Relaxed point defects in ScWN2 (P-1)

Each is one defect in a periodic cell, named by the atoms that it adds and removes. Nearby atoms may have rearranged, and its site needn't be the most stable one. Unless it was free, the lattice is the bulk crystal's, which may come from another functional.

One W vacancy (N48Sc24W23), relaxed in r2SCAN+rVV10:
95
Lattice="-9.1856 -5.3127 -0.0034 -6.105 -3.5855 10.2942 -7.5882 6.172 5.1523" pbc="T T T"
N -8.399 -3.132 1.124
N -5.372 -3.077 1.226
N -3.787 -0.508 1.342
N -10.005 -5.739 1.423
Sc -9.943 -2.233 2.522
Sc -6.896 -2.254 2.574
Sc -3.828 -2.19 2.636
Sc -8.401 0.411 2.581
Sc -5.305 0.403 2.635
Sc -11.518 -4.929 2.741
N -9.894 -4.014 3.736
N -6.849 1.309 3.722
N -6.928 -3.943 3.829
N -9.925 1.364 3.839
N -11.436 -1.374 3.923
N -5.448 -1.37 3.948
N -12.994 -3.87 3.958
N -14.505 -1.354 4.02
N -8.425 -1.345 3.997
W -9.864 -5.636 5.131
W -12.843 -0.309 5.143
W -6.78 -0.309 5.109
W -14.371 1.994 5.126
W -8.255 1.999 5.139
W -5.454 2.04 5.129
W -11.277 -3.268 5.163
W -8.525 -3.265 5.153
W -16.125 -0.281 5.16
W -10.007 -0.274 5.164
W -11.549 2.048 5.16
N -6.874 -2.254 6.281
N -12.938 -2.245 6.292
N -9.861 3.042 6.279
N -11.372 -4.855 6.428
N -9.927 -2.211 6.398
N -5.393 0.443 6.42
N -6.85 3.063 6.357
N -14.449 0.356 6.463
N -8.342 0.38 6.479
N -8.457 -4.879 6.562
N -11.47 0.426 6.568
Sc -11.497 -6.657 7.585
Sc -12.961 -4.035 7.571
Sc -5.297 -1.372 7.646
Sc -14.482 -1.363 7.7
Sc -8.379 -1.352 7.714
Sc -15.997 1.281 7.662
Sc -9.898 1.309 7.674
Sc -16.056 -4.033 7.829
Sc -9.908 -4.027 7.84
Sc -17.532 -1.37 7.761
Sc -11.437 -1.364 7.787
Sc -12.967 1.294 7.784
N -14.433 -3.168 8.855
N -8.334 -3.139 8.9
N -11.391 2.171 8.899
N -12.956 -5.826 9.034
N -11.496 -3.096 8.978
N -5.379 -3.061 8.98
N -8.401 2.225 8.985
N -16.044 -5.784 9.146
N -19.004 -0.542 9.095
N -15.986 -0.526 9.068
N -9.884 -0.512 9.077
N -9.953 -5.783 9.152
N -12.977 -0.467 9.16
W -14.368 -4.777 10.268
W -8.277 -4.768 10.299
W -17.666 -4.731 10.306
W -11.562 -4.727 10.308
W -15.912 -2.459 10.262
W -9.817 -2.462 10.299
W -13.079 -2.422 10.292
W -6.975 -2.411 10.312
W -14.595 0.584 10.306
W -11.303 0.558 10.296
W -12.833 2.911 10.299
W -10.016 2.944 10.309
N -17.516 -1.395 11.423
N -11.415 -1.404 11.449
N -14.508 -1.358 11.51
N -8.404 -1.366 11.53
N -15.997 -4.101 11.595
N -12.906 1.233 11.603
N -11.413 3.858 11.588
N -19.115 -4.012 11.712
N -12.985 -4.015 11.71
Sc -17.54 -3.145 12.813
Sc -12.949 -0.496 12.801
Sc -14.441 2.155 12.817
Sc -20.601 -3.174 12.948
Sc -16.007 -0.502 12.904
Sc -9.895 -0.503 12.859
N -19.018 -2.261 14.023
N -14.444 0.341 14.217
